Relaxed surfaces of AuTiW2 (P42/mmc)

Miller indices refer to the conventional cell with roughly a = 5.1 Å, c = 5.1 Å. A slab's termination, or an adsorbate's site, needn't be the most stable one. Unless it was free, the lattice is the bulk crystal's, which may come from another functional.

A (001) slab (6 Au, 6 Ti and 12 W atoms), relaxed in r2SCAN with the first 8 atoms held:
24
Lattice="5.0679 0 0 0 5.0679 0 0 0 28.5315" pbc="T T F"
W 2.534 1.263 12.385
Au 0 2.534 12.385
W 2.534 3.805 12.385
Ti 0 0 13.639
Au 2.534 0 14.893
W 1.263 2.534 14.893
W 3.805 2.534 14.893
Ti 0 0 16.146
Au 0 2.534 7.235
W 2.534 1.254 7.576
W 2.534 3.813 7.576
Ti 0 0 8.373
W 1.27 2.534 9.843
W 3.798 2.534 9.843
Au 2.534 0 9.958
Ti 0 0 11.13
Au 0 2.534 17.329
W 2.534 1.263 17.477
W 2.534 3.805 17.477
Ti 0 0 18.667
W 1.257 2.534 19.772
W 3.811 2.534 19.772
Au 2.534 0 20.169
Ti 0 0 21.072

A (001) slab (12 Au, 12 Ti and 24 W atoms), relaxed in r2SCAN:
48
Lattice="7.1671 0 0 0 7.1671 0 0 0 29.7852" pbc="T T F"
Ti 0 0 7.444
Au 5.372 1.795 8.441
Au 1.795 5.372 8.441
W 2.636 0.866 8.8
W 0.866 2.636 8.8
W 6.301 4.531 8.8
W 4.531 6.301 8.8
Ti 3.584 3.584 9.588
Ti 0 0 9.868
W 4.471 0.907 11.038
W 6.26 2.696 11.038
W 0.907 4.471 11.038
W 2.696 6.26 11.038
Au 1.808 1.808 11.243
Au 5.359 5.359 11.243
Ti 0 0 12.373
Ti 3.584 3.584 12.373
Au 5.371 1.796 13.545
Au 1.796 5.371 13.545
W 2.687 0.897 13.715
W 0.897 2.687 13.715
W 6.27 4.48 13.715
W 4.48 6.27 13.715
Ti 0 0 14.874
Ti 3.584 3.584 14.911
W 4.481 0.897 16.07
W 6.27 2.686 16.07
W 0.897 4.481 16.07
W 2.686 6.27 16.07
Au 1.787 1.787 16.24
Au 5.38 5.38 16.24
Ti 0 0 17.412
Ti 3.584 3.584 17.412
Au 5.392 1.776 18.543
Au 1.776 5.392 18.543
W 2.677 0.888 18.747
W 0.888 2.677 18.747
W 6.279 4.49 18.747
W 4.49 6.279 18.747
Ti 3.584 3.584 19.918
Ti 0 0 20.197
W 4.449 0.948 20.986
W 6.219 2.718 20.986
W 0.948 4.449 20.986
W 2.718 6.219 20.986
Au 1.789 1.789 21.344
Au 5.378 5.378 21.344
Ti 3.584 3.584 22.342

A (112) slab (12 Au, 12 Ti and 24 W atoms), relaxed in r2SCAN:
48
Lattice="7.1671 0 0 0 8.7475 0 0 0 26.0363" pbc="T T F"
W 2.912 0.694 7.741
W 0.672 5.068 7.741
Ti 0.11 1.819 7.831
Au 5.279 4.146 7.794
Ti 3.473 6.193 7.831
Au 5.471 8.52 7.794
W 2.526 3.616 8.548
W 1.058 7.99 8.548
W 4.456 2.063 9.33
W 6.294 6.436 9.33
Ti 7.14 3.586 9.868
Ti 3.611 7.96 9.868
Au 1.77 1.435 10.067
Au 1.814 5.808 10.067
W 6.268 0.678 10.445
W 4.483 5.052 10.445
W 2.687 3.591 11.504
W 0.897 7.964 11.504
Au 5.353 2.814 11.946
Au 5.397 7.188 11.946
Ti 3.587 0.641 12.011
Ti 7.164 5.015 12.011
W 0.884 2.151 12.567
W 2.699 6.525 12.567
W 6.283 0.603 13.469
W 4.468 4.976 13.469
Ti 3.58 2.112 14.025
Ti 0.003 6.486 14.025
Au 1.77 4.313 14.091
Au 1.814 8.687 14.091
W 6.27 3.537 14.533
W 4.48 7.91 14.533
W 0.899 2.075 15.592
W 2.684 6.449 15.592
Au 5.398 1.319 15.969
Au 5.353 5.692 15.969
Ti 3.556 3.541 16.168
Ti 0.027 7.914 16.168
W 2.711 0.691 16.706
W 0.873 5.064 16.706
W 6.11 3.511 17.488
W 4.641 7.885 17.488
Ti 7.057 0.935 18.206
Au 1.696 2.981 18.242
Ti 3.694 5.308 18.206
Au 1.888 7.355 18.242
W 4.255 2.06 18.296
W 6.495 6.433 18.296

A (100) slab (6 Au, 6 Ti and 12 W atoms), relaxed in r2SCAN with the first 8 atoms held:
24
Lattice="5.0151 0 0 0 5.0679 0 0 0 28.681" pbc="T T F"
W 2.508 2.534 12.438
Au 2.508 0 13.709
W 0 1.263 13.709
W 0 3.805 13.709
W 2.508 2.534 14.98
Ti 1.254 0 16.243
Ti 3.761 0 16.243
Au 0 2.534 16.243
W 2.508 2.534 7.557
Au 2.508 0 8.414
W 0 1.297 8.676
W 0 3.771 8.676
W 2.508 2.534 9.916
Ti 1.241 0 11.109
Ti 3.774 0 11.109
Au 0 2.534 11.18
W 2.508 2.534 17.549
Au 2.508 0 18.704
W 0 1.25 18.794
W 0 3.818 18.794
W 2.508 2.534 20.046
Ti 1.228 0 21.14
Ti 3.787 0 21.14
Au 0 2.534 21.346

A (111) slab (16 Au, 16 Ti and 32 W atoms), relaxed in r2SCAN:
64
Lattice="7.1298 0 0 0.0747 12.3921 0 0 0 26.4027" pbc="T T F"
Au 1.848 1.183 7.525
Ti 0.726 3.921 8.229
Ti 4.295 10.175 8.226
W 1.25 6.678 8.312
W 4.703 0.607 8.351
W 3.394 4.974 8.381
W 7.102 11.186 8.408
Au 1.773 9.244 8.57
Au 5.36 3.194 8.724
W 7.024 1.001 9.513
Ti 6.166 8.799 9.52
W 2.789 11.905 9.508
Ti 2.616 2.687 9.57
W 6.327 5.851 9.557
W 3.6 7.116 9.589
Au 1.734 5.173 10.512
Au 5.356 11.366 10.48
Ti 0.904 7.804 10.948
W 3.463 9.355 10.865
W 0.917 10.819 10.922
Ti 4.438 1.601 10.953
W 7.121 3.08 11.03
W 4.45 4.721 10.952
Au 1.729 0.978 11.698
Au 5.32 7.354 11.816
W 6.983 5.229 12.448
Ti 6.174 0.591 12.493
W 2.692 3.559 12.488
Ti 2.666 6.796 12.492
W 3.586 11.324 12.548
W 6.286 9.861 12.564
Au 5.29 3.158 13.214
Au 1.765 9.321 13.188
W 0.77 2.618 13.839
W 3.469 1.155 13.854
Ti 4.39 5.683 13.91
W 4.363 8.92 13.915
Ti 0.881 11.887 13.909
W 0.072 7.25 13.954
Au 1.735 5.124 14.587
Au 5.326 11.501 14.705
W 7.064 9.399 15.373
Ti 2.618 10.877 15.449
W 6.138 1.659 15.481
W 3.592 3.124 15.538
Ti 6.151 4.674 15.454
W 2.605 7.757 15.45
Au 1.699 1.113 15.923
Au 5.321 7.306 15.891
W 3.455 5.363 16.813
W 0.728 6.628 16.845
Ti 4.439 9.792 16.833
W 4.266 0.574 16.895
Ti 0.889 3.68 16.883
W 7.161 11.477 16.89
Au 1.695 9.285 17.679
Au 5.282 3.235 17.833
W 7.083 1.293 17.995
W 3.661 7.505 18.021
W 5.805 5.801 18.091
W 2.352 11.872 18.052
Ti 2.76 2.304 18.177
Ti 6.33 8.558 18.173
Au 5.207 11.295 18.878

A (211) slab (10 Au, 10 Ti and 20 W atoms), relaxed in r2SCAN:
40
Lattice="7.1298 0 0 0.0747 8.7471 0 0 0 24.0374" pbc="T T F"
Au 4.794 5.558 6.84
W 2.765 3.846 7.635
Au 5.441 2.903 7.829
Ti 6.307 7.535 7.773
W 0.187 4.901 7.95
W 4.102 0.387 8.165
Ti 2.421 6.502 8.378
W 1.044 2.357 8.528
Ti 4.471 5.185 9.447
W 6.273 0.833 9.462
W 3.515 2.216 9.813
Au 1.807 8.729 9.793
W 7.153 6.504 9.978
Au 1.813 4.402 10.112
W 4.542 8.02 10.422
Ti 6.266 3.644 10.472
W 2.719 6.581 11.472
Ti 0.895 2.246 11.598
Au 5.329 1.483 12.019
W 3.586 3.617 12.021
Au 5.366 5.857 12.019
W 7.146 8.097 12.016
Ti 2.633 0.721 12.439
W 0.884 5.133 12.566
W 6.19 3.695 13.615
Ti 4.466 8.07 13.565
Au 1.789 7.312 13.925
W 3.579 5.21 14.059
W 0.012 0.751 14.225
Au 1.795 2.985 14.244
W 4.384 2.134 14.575
Ti 6.261 6.529 14.59
W 2.483 0.61 15.509
Ti 1.181 5.212 15.659
W 6.555 2.58 15.872
W 3.416 6.813 16.087
Au 5.217 0.064 16.209
Ti 4.425 4.179 16.264
W 0.838 7.868 16.402
Au 5.938 6.156 17.198

A (101) slab (12 Au, 12 Ti and 24 W atoms), relaxed in r2SCAN:
48
Lattice="7.1298 0 0 0 10.1358 0 0 0 25.4342" pbc="T T F"
Au 0.052 7.407 7.565
Au 3.459 10.089 7.646
Ti 0.457 4.691 8.164
Ti 0.624 0.092 8.325
W 2.895 2.612 8.323
W 2.875 7.413 8.396
W 5.187 6.344 9.21
W 5.314 1.295 9.325
W 5.2 3.804 9.272
W 5.378 8.879 9.34
W 0.865 2.501 9.763
Ti 2.636 5.116 9.81
W 0.993 7.729 10.046
Ti 2.545 0.022 10.111
Au 0.043 5.103 10.834
Au 3.402 2.553 10.993
Au 3.541 7.653 11.039
Au 7.103 0.065 11.075
W 6.115 2.618 11.735
Ti 4.436 5.106 11.76
W 6.193 7.587 11.788
Ti 4.396 0.032 11.855
W 1.691 6.37 12.618
W 1.693 3.848 12.682
W 1.762 1.303 12.816
W 1.76 8.916 12.752
W 4.39 2.519 13.647
Ti 6.187 5.1 13.579
Ti 6.146 0.039 13.674
W 4.468 7.686 13.699
Au 7.042 2.585 14.395
Au 3.48 5.133 14.359
Au 0.051 7.621 14.441
Au 3.41 0.035 14.6
Ti 0.908 5.09 15.323
W 2.46 2.661 15.388
Ti 0.817 0.048 15.624
W 2.588 7.569 15.671
W 5.205 3.811 16.094
W 5.269 6.363 16.109
W 5.396 1.276 16.224
W 5.383 8.872 16.162
W 0.578 2.345 17.038
Ti 2.828 5.16 17.109
W 0.558 7.68 17.112
Ti 2.996 9.759 17.271
Au 7.124 5.022 17.788
Au 3.401 2.339 17.869

A (102) slab (20 Au, 20 Ti and 40 W atoms), relaxed in r2SCAN:
80
Lattice="5.0679 0 0 0 22.6173 0 0 0 25.9774" pbc="T T F"
Au 2.534 22.394 7.585
Ti 0 0.409 8.318
Au 0 3.254 8.295
W 2.534 4.47 8.317
Au 0 14.489 8.275
W 2.534 15.713 8.309
Ti 0 6.146 8.449
Ti 0 11.659 8.374
Ti 0 17.351 8.5
W 1.235 9.096 8.661
W 3.833 9.096 8.661
W 1.219 20.261 8.742
W 3.849 20.261 8.742
W 2.534 2.16 9.061
W 2.534 13.512 9.198
Au 2.534 6.885 9.386
Au 2.534 18.037 9.478
W 2.534 11.151 9.867
W 2.534 0.086 10.42
W 1.26 4.555 10.642
W 3.808 4.555 10.642
Ti 0 1.73 10.673
Ti 0 7.342 10.717
Ti 0 13.006 10.685
W 1.26 15.728 10.726
W 3.808 15.728 10.726
Ti 0 18.585 10.744
Au 0 10.228 10.813
Au 0 21.549 10.785
W 2.534 20.275 11.19
W 2.534 9.063 11.36
Au 2.534 2.412 11.87
Au 2.534 13.43 11.95
W 2.534 6.641 12.243
W 2.534 18.033 12.415
W 1.274 0.049 12.947
W 3.794 0.049 12.947
Ti 0 2.815 12.992
Au 0 5.607 12.989
Ti 0 8.399 12.986
W 1.274 11.165 13.03
W 3.794 11.165 13.03
Ti 0 14.06 12.999
Au 0 16.916 12.989
Ti 0 19.772 12.979
W 2.534 15.798 13.562
W 2.534 4.574 13.735
Au 2.534 20.402 14.027
Au 2.534 8.802 14.108
W 2.534 2.151 14.618
W 2.534 13.557 14.787
Au 0 0.987 15.165
Au 0 12.283 15.192
Ti 0 15.247 15.233
Ti 0 3.873 15.26
W 1.26 6.659 15.335
W 3.808 6.659 15.335
Ti 0 9.484 15.304
W 1.26 18.103 15.251
W 3.808 18.103 15.251
Ti 0 20.825 15.292
W 2.534 11.129 15.558
W 2.534 0.063 16.111
Au 2.534 15.795 16.5
Au 2.534 4.33 16.591
W 2.534 20.319 16.779
W 2.534 9.054 16.916
W 1.219 13.571 17.236
W 3.849 13.571 17.236
W 1.235 2.119 17.316
W 3.833 2.119 17.316
Ti 0 5.068 17.529
Ti 0 16.481 17.477
Ti 0 22.173 17.603
W 2.534 6.745 17.66
Au 0 7.96 17.682
Ti 0 10.806 17.659
W 2.534 18.119 17.668
Au 0 19.343 17.702
Au 2.534 11.438 18.393

A (212) slab (28 Au, 28 Ti and 56 W atoms), relaxed in r2SCAN:
112
Lattice="11.3086 0 0 -4.4481 13.5482 0 0 0 26.5098" pbc="T T F"
Ti 4.284 1.896 7.498
Au 7.015 2.194 7.46
Au 6.863 12.317 7.65
Ti 9.969 0.968 7.98
W -1.265 12.961 7.961
W 1.561 1.394 8.233
W 0.98 5.814 8.294
Au 7.942 6.237 8.297
W 5.559 4.81 8.381
W 3.848 11.862 8.433
W -1.349 8.225 8.564
W 1.133 13.386 8.709
Au -2.242 10.651 8.78
Ti 1.072 10.663 8.84
Au 0.011 3.473 8.918
W 3.371 6.651 8.889
Ti 6.317 10.038 8.921
Ti 8.684 3.596 9.037
Ti 3.001 3.692 9.058
W 7.931 0.687 9.554
W 5.614 7.325 9.572
Au 1.224 8.107 9.657
W -1 6.124 9.834
W 3.608 9.722 9.788
W 5.73 2.82 9.85
W -3.252 13.151 9.963
Au 3.541 1.108 10.094
W 7.953 8.238 10.21
W 10.206 1.391 10.535
Ti 5.293 12.057 10.576
Ti 7.331 5.092 10.731
Ti 1.677 5.182 10.679
Ti -0.449 11.989 10.661
Au 2.411 12.037 10.8
Au 4.509 5.132 10.914
W -1.059 9.083 11.04
W 1.239 2.146 11.184
W 3.468 7.665 11.44
W -3.223 10.964 11.403
Au 7.988 2.553 11.639
W -1.101 4.289 11.61
Au 5.753 9.396 11.56
W 5.739 0.928 11.669
W 1.209 9.828 11.914
W 3.433 2.912 12.159
Au -2.196 6.801 12.292
Ti 0.645 6.799 12.333
Ti 6.298 6.73 12.355
Au -4.326 13.359 12.517
Ti -1.539 13.445 12.51
Ti 4.111 13.449 12.502
W 3.518 10.471 12.791
W 5.74 3.605 12.888
W 10.337 2.27 13.183
W 7.979 9.24 13.249
Au 1.206 4.07 13.255
W 3.384 5.87 13.326
Au -1.018 10.844 13.255
W 1.294 12.448 13.261
W 7.981 4.534 13.622
W 5.755 11.216 13.719
Ti -0.497 8.242 14
Ti 5.162 8.239 14.008
Au 2.29 8.328 13.993
Ti 1.768 1.34 14.177
Au 4.608 1.338 14.218
Ti 7.423 1.409 14.154
W -1.021 5.227 14.351
W -3.245 11.859 14.595
W 7.982 7.212 14.841
W 3.513 3.85 14.899
Au 5.733 5.586 14.871
Au 3.52 12.291 14.95
W 10.253 0.474 15.069
W 1.188 10.723 15.106
W 1.174 5.993 15.326
W -0.977 12.604 15.469
Au 9.212 3.007 15.595
Au 6.862 9.65 15.71
Ti 0.735 2.957 15.831
Ti 6.39 3.047 15.779
Ti -1.587 9.698 15.849
Ti 3.98 9.63 15.934
W 3.515 6.748 15.975
W 1.32 13.449 16.3
Au -1.128 7.031 16.415
W 1.216 8.536 16.547
W 3.412 2.015 16.676
W 7.991 5.319 16.66
W 5.665 11.965 16.722
Au 1.189 0.032 16.853
W 8.107 0.814 16.937
W 5.79 7.452 16.956
Ti -0.589 4.447 17.452
Ti 5.037 4.543 17.473
W 10.35 1.488 17.621
Au 2.402 4.666 17.592
Ti 2.956 11.65 17.589
Ti -3.108 11.025 17.67
Au 0.207 11.036 17.729
W 8.14 8.301 17.801
W -0.686 13.463 17.946
W 8.163 3.329 18.129
W 5.425 9.825 18.077
Au 5.779 1.902 18.213
W 1.433 2.325 18.216
W 0.851 6.745 18.277
Ti 3.752 7.171 18.53
W -0.77 8.726 18.549
Au 2.41 9.371 18.86
Ti -1.872 6.243 19.012
Au 6.706 5.945 19.05

A (201) slab (20 Au, 20 Ti and 40 W atoms), relaxed in r2SCAN:
80
Lattice="5.0679 0 0 0 22.4755 0 0 0 26.0482" pbc="T T F"
Au 0 1.216 7.462
Ti 0 7.789 8.061
Ti 0 18.987 8.051
Au 2.534 9.1 8.307
Au 2.534 20.299 8.339
W 2.534 0.773 8.498
W 2.534 12.002 8.588
W 1.327 3.341 8.692
W 3.741 3.341 8.692
W 2.534 6.358 8.749
W 1.325 14.492 8.787
W 3.743 14.492 8.787
W 2.534 17.586 8.767
Ti 0 10.08 9.033
Ti 0 21.319 9.005
Au 0 5.555 9.475
Au 0 16.75 9.48
Ti 0 12.301 10.121
Ti 0 1.046 10.196
W 2.534 21.888 10.642
W 1.259 7.847 10.704
W 3.809 7.847 10.704
W 2.534 10.582 10.662
W 1.262 19.054 10.695
W 3.806 19.054 10.695
Au 2.534 2.184 10.84
W 2.534 4.961 10.782
W 2.534 16.142 10.79
Au 2.534 13.357 10.942
Ti 0 3.31 11.355
Ti 0 14.507 11.432
Au 0 21.256 11.825
Au 0 10.068 11.862
Ti 0 5.608 12.368
Ti 0 16.836 12.373
W 2.534 20.712 12.903
W 1.251 1.053 12.97
W 3.817 1.053 12.97
Au 2.534 6.667 13.024
W 2.534 9.504 12.952
Au 2.534 17.905 13.024
W 2.534 3.83 13.096
W 1.251 12.28 13.078
W 3.817 12.28 13.078
W 2.534 15.097 13.145
Ti 0 7.726 13.681
Ti 0 18.973 13.675
Au 0 3.266 14.186
Au 0 14.554 14.223
Ti 0 21.302 14.616
Ti 0 10.024 14.694
Au 2.534 22.453 15.106
Au 2.534 11.15 15.208
W 1.259 5.487 15.344
W 3.809 5.487 15.344
W 2.534 8.373 15.266
W 2.534 19.667 15.259
W 2.534 2.752 15.386
W 2.534 13.921 15.406
W 1.262 16.755 15.354
W 3.806 16.755 15.354
Ti 0 1.033 15.927
Ti 0 12.288 15.852
Au 0 7.778 16.573
Au 0 19.06 16.568
Ti 0 3.254 17.015
Ti 0 14.49 17.044
W 2.534 6.976 17.299
W 2.534 18.223 17.281
W 1.325 21.317 17.261
W 3.743 21.317 17.261
W 1.327 9.993 17.357
W 3.741 9.993 17.357
W 2.534 1.332 17.46
W 2.534 12.561 17.55
Au 2.534 4.234 17.741
Au 2.534 15.511 17.709
Ti 0 5.545 17.987
Ti 0 16.822 17.997
Au 0 12.118 18.586

A (221) slab (28 Au, 28 Ti and 56 W atoms), relaxed in r2SCAN:
112
Lattice="11.2378 0 0 -4.5709 13.5858 0 0 0 26.5569" pbc="T T F"
W 3.95 11.403 7.639
Au 6.739 11.827 7.605
W 6.269 4.645 7.656
Ti 5.377 1.936 8.019
Ti 3.092 8.715 8.005
Au -1.081 9.308 8.143
Au 1.174 2.538 8.162
W 3.746 4.135 8.21
W 1.451 10.922 8.198
W 10.183 0.856 8.517
W 7.932 7.656 8.515
Ti 7.823 2.599 8.748
Au 2.277 6.27 8.835
Ti 5.54 9.401 8.754
Au 0.017 13.07 8.846
W 5.229 6.372 9.068
W 2.953 13.181 9.075
W -0.357 6.445 9.223
W -2.603 13.256 9.19
Ti 10.011 3.482 9.535
Ti 7.761 10.2 9.563
W 1.069 8.888 9.728
W 3.358 2.111 9.751
W 7.788 5.508 9.802
W 5.412 12.362 9.938
Au 5.622 3.754 10.131
Au 3.314 10.537 10.129
Ti 1.049 4.097 10.328
Ti -1.225 10.905 10.313
W 0.459 1.097 10.61
W 3.769 7.84 10.649
W -1.825 7.871 10.623
W 6.049 1.064 10.666
Au 8.876 1.214 10.944
Au 6.596 7.962 10.943
Ti 3.333 4.902 11.095
Ti 1.043 11.692 11.104
W 3.403 0.143 11.434
W 1.102 6.923 11.427
Au -1.187 5.302 11.635
Au -3.468 12.106 11.604
W 7.847 3.672 11.72
W 5.572 10.449 11.702
Ti 5.541 5.68 12.078
Ti 3.251 12.484 12.074
Au 2.294 2.531 12.333
Au 0.008 9.324 12.311
W 5.115 2.607 12.519
W -0.492 2.679 12.472
W 2.832 9.389 12.509
W -2.775 9.478 12.451
Ti 7.786 6.397 12.889
Ti 5.498 13.199 12.887
W 1.145 5.016 13.173
W -1.143 11.804 13.168
Au 3.286 6.777 13.278
Au 1.001 13.57 13.278
W 7.715 1.75 13.389
W 5.427 8.538 13.384
Ti 1.074 0.355 13.67
Ti -1.214 7.157 13.668
W 3.74 4.165 14.048
W 1.457 10.947 14.038
W 9.347 4.076 14.106
W 7.064 10.875 14.085
Au 6.564 4.23 14.246
Au 4.278 11.023 14.224
Ti 3.321 1.07 14.482
Ti 1.032 7.874 14.479
W -1.275 9.882 14.836
W 1 3.105 14.855
Au 7.759 8.252 14.922
Au 10.04 1.448 14.953
W 5.47 6.631 15.13
W 3.169 13.411 15.123
Ti 5.529 1.862 15.453
Ti 3.239 8.652 15.462
Au -0.023 5.592 15.614
Au -2.304 12.339 15.613
W 2.804 5.714 15.908
W 8.397 5.683 15.934
W 0.523 12.49 15.891
W 6.113 12.457 15.947
Ti 7.797 2.649 16.244
Ti 5.523 9.457 16.228
Au 3.258 3.017 16.428
Au 0.95 9.8 16.426
W 1.16 1.192 16.619
W 5.503 4.666 16.828
W -1.216 8.046 16.755
W 3.215 11.443 16.806
Ti 10.049 3.354 16.994
Ti 7.799 10.071 17.021
W 6.929 7.109 17.334
W 9.175 0.298 17.366
W 3.619 0.373 17.482
W 1.343 7.182 17.488
Au 6.555 0.484 17.711
Au 4.295 7.284 17.722
Ti 1.032 4.153 17.803
Ti -1.251 10.955 17.809
W -1.36 5.898 18.042
W -3.611 12.698 18.04
W 2.826 9.419 18.347
W 5.121 2.632 18.358
Au 7.653 4.246 18.414
Au 5.398 11.016 18.395
Ti 1.195 11.618 18.538
Ti 3.48 4.839 18.552
W 2.622 2.151 18.918
W 0.303 8.909 18.901
Au -0.167 1.727 18.952

A (210) slab (20 Au, 20 Ti and 40 W atoms), relaxed in r2SCAN:
80
Lattice="10.0302 0 0 0 11.3322 0 0 0 26.0722" pbc="T T F"
Au 0 9.043 7.56
W 5.015 2.331 8.157
Au 2.5 1.03 8.349
Au 7.53 1.03 8.349
W 0 2.383 8.364
Ti 1.277 6.879 8.65
Ti 8.753 6.879 8.65
W 2.843 9.543 8.556
W 7.187 9.543 8.556
W 2.497 3.802 8.661
W 7.533 3.802 8.661
Ti 3.688 6.798 8.681
Ti 6.342 6.798 8.681
W 5.015 11.322 9.019
W 0 0.01 9.161
Au 5.015 4.636 9.463
Au 0 4.736 9.617
W 5.015 9.036 10.029
W 0 9.121 10.367
Ti 1.242 2.309 10.743
Ti 3.769 2.255 10.673
Ti 6.261 2.255 10.673
Ti 8.789 2.309 10.743
W 2.386 10.748 10.687
W 7.644 10.748 10.687
W 2.563 5.103 10.775
W 7.467 5.103 10.775
Au 2.498 7.943 10.857
Au 7.532 7.943 10.857
W 5.015 6.798 11.327
W 0 6.853 11.474
Au 5.015 11.256 11.761
Au 0 0.116 11.996
W 5.015 4.474 12.346
W 0 4.569 12.532
W 2.617 0.577 12.996
W 7.414 0.577 12.996
Au 2.508 3.4 13.036
Au 7.523 3.4 13.036
Ti 3.766 9.024 13.029
Ti 6.264 9.024 13.029
Ti 1.249 9.107 13.043
Ti 8.781 9.107 13.043
W 2.398 6.222 13.076
W 7.632 6.222 13.076
W 5.015 2.23 13.541
W 0 2.325 13.726
Au 5.015 6.683 14.076
Au 0 6.875 14.312
W 5.015 11.278 14.598
W 0 0.002 14.745
Au 2.517 10.189 15.215
Au 7.513 10.189 15.215
W 2.452 1.697 15.297
W 7.578 1.697 15.297
Ti 3.773 4.49 15.329
Ti 6.257 4.49 15.329
Ti 1.246 4.544 15.399
Ti 8.784 4.544 15.399
W 2.629 7.384 15.385
W 7.401 7.384 15.385
W 5.015 9.011 15.705
W 0 9.095 16.043
Au 5.015 2.064 16.455
Au 0 2.163 16.61
W 5.015 6.789 16.912
W 0 6.81 17.053
Ti 1.327 0.001 17.391
Ti 8.703 0.001 17.391
W 2.518 2.997 17.411
W 7.513 2.997 17.411
Ti 3.738 11.253 17.422
Ti 6.292 11.253 17.422
W 2.172 8.588 17.516
W 7.858 8.588 17.516
W 5.015 4.416 17.708
Au 2.515 5.769 17.723
Au 7.515 5.769 17.723
W 0 4.469 17.915
Au 5.015 9.089 18.512
